Relaxed structures from a DFT study of Si3Ge (P-4m2) with P on 4.17% of the Si sites (1.5×10²¹ cm⁻³); ordered alloy, periodic array of neutral dopants, site beside 4 Si, at the undoped r2SCAN lattice

They can include metastable forms, forms that only their symmetry keeps from distorting, and reference structures, such as a clean host or a free molecule. Many lattices were held, and may come from another functional.

A doped cell (Ge8Si23P), relaxed in r2SCAN on the undoped crystal's lattice:
{"group": "I-42m", "cell": {"a": 10.99, "c": 10.985}, "sites": [["Ge", "16j", 0.0015, 0.2494, 0.2506], ["P", "2b", 0, 0, 0.5], ["Si", "2a", 0, 0, 0], ["Si", "4c", 0, 0.5, 0], ["Si", "8i", 0.1244, 0.1244, 0.6214], ["Si", "8i", 0.1256, 0.1256, 0.1217], ["Si", "8i", 0.2495, 0.2495, 0.4986], ["Si", "16j", 0.1248, 0.3743, 0.8775]]}

A doped cell (Ge8Si23P), relaxed in r2SCAN on the undoped crystal's lattice:
{"group": "Fmm2", "cell": {"a": 15.542, "b": 15.542, "c": 10.985}, "sites": [["Ge", "8d", 0.1256, 0, 0.3748], ["Ge", "8d", 0.1259, 0, 0.8759], ["Ge", "16e", 0.1247, 0.2495, 0.3755], ["P", "4a", 0, 0, 0.7462], ["Si", "4a", 0, 0, 0.2468], ["Si", "8b", 0.25, 0.25, 0.247], ["Si", "8c", 0, 0.1241, 0.6252], ["Si", "8c", 0, 0.1258, 0.1253], ["Si", "8c", 0, 0.2492, 0.748], ["Si", "8d", 0.2499, 0, 0.7451], ["Si", "16e", 0.1241, 0.126, 0.003], ["Si", "16e", 0.1254, 0.1241, 0.5035], ["Si", "16e", 0.2497, 0.1249, 0.1244]]}
